Relaxed point defects in SiTaAs (P4/nmm)

Each is one defect in a periodic cell, named by the atoms that it adds and removes. Nearby atoms may have rearranged, and its site needn't be the most stable one. Unless it was free, the lattice is the bulk crystal's, which may come from another functional.

One interstitial H atom (As16HSi16Ta16), relaxed in LDA with the lattice free:
49
Lattice="-6.9217 -6.9141 -0.0024 -6.9217 6.9141 -0.0024 -0.0027 6.9141 -7.8075" pbc="T T T"
Si -7.791 0.875 -7.806
Si -9.522 2.604 -7.805
Si -6.064 2.604 -7.808
Si -11.256 4.339 -7.8
Si -7.794 4.329 -7.801
Si -4.334 4.326 -7.798
Si -6.075 6.048 -7.787
Si -12.986 6.061 -7.81
Si -9.526 6.061 -7.803
Si -2.601 6.061 -7.802
Si -11.25 7.79 -7.809
Si -7.792 7.79 -7.804
Si -9.526 9.518 -7.803
Si -6.075 9.531 -7.787
Si -7.794 11.25 -7.801
Si -4.308 7.79 -7.695
Ta -9.507 0.875 -5.797
Ta -6.06 0.875 -5.837
Ta -12.983 4.336 -5.813
Ta -9.525 4.332 -5.818
Ta -6.061 4.329 -5.81
Ta -2.604 4.334 -5.816
Ta -9.524 7.79 -5.816
Ta -6.072 7.79 -5.811
As -7.79 -0.859 -4.768
As -11.252 2.603 -4.761
As -7.79 2.61 -4.768
As -4.327 2.605 -4.772
As -11.248 6.06 -4.774
As -7.794 6.058 -4.763
As -4.331 6.062 -4.759
As -7.794 9.521 -4.763
As -6.13 0.875 -3.125
As -6.065 -2.586 -3.031
As -9.528 0.875 -3.028
As -2.6 0.875 -3.032
As -9.523 4.33 -3.035
As -6.065 4.337 -3.031
As -2.601 4.335 -3.032
As -6.066 7.79 -3.03
Ta -7.795 -0.857 -1.98
Ta -4.343 -0.849 -1.973
Ta -11.256 2.606 -1.983
Ta -7.795 2.608 -1.98
Ta -4.343 2.6 -1.973
Ta -0.872 2.606 -1.981
Ta -7.794 6.059 -1.983
Ta -4.334 6.059 -1.981
H -5.035 0.875 -1.46
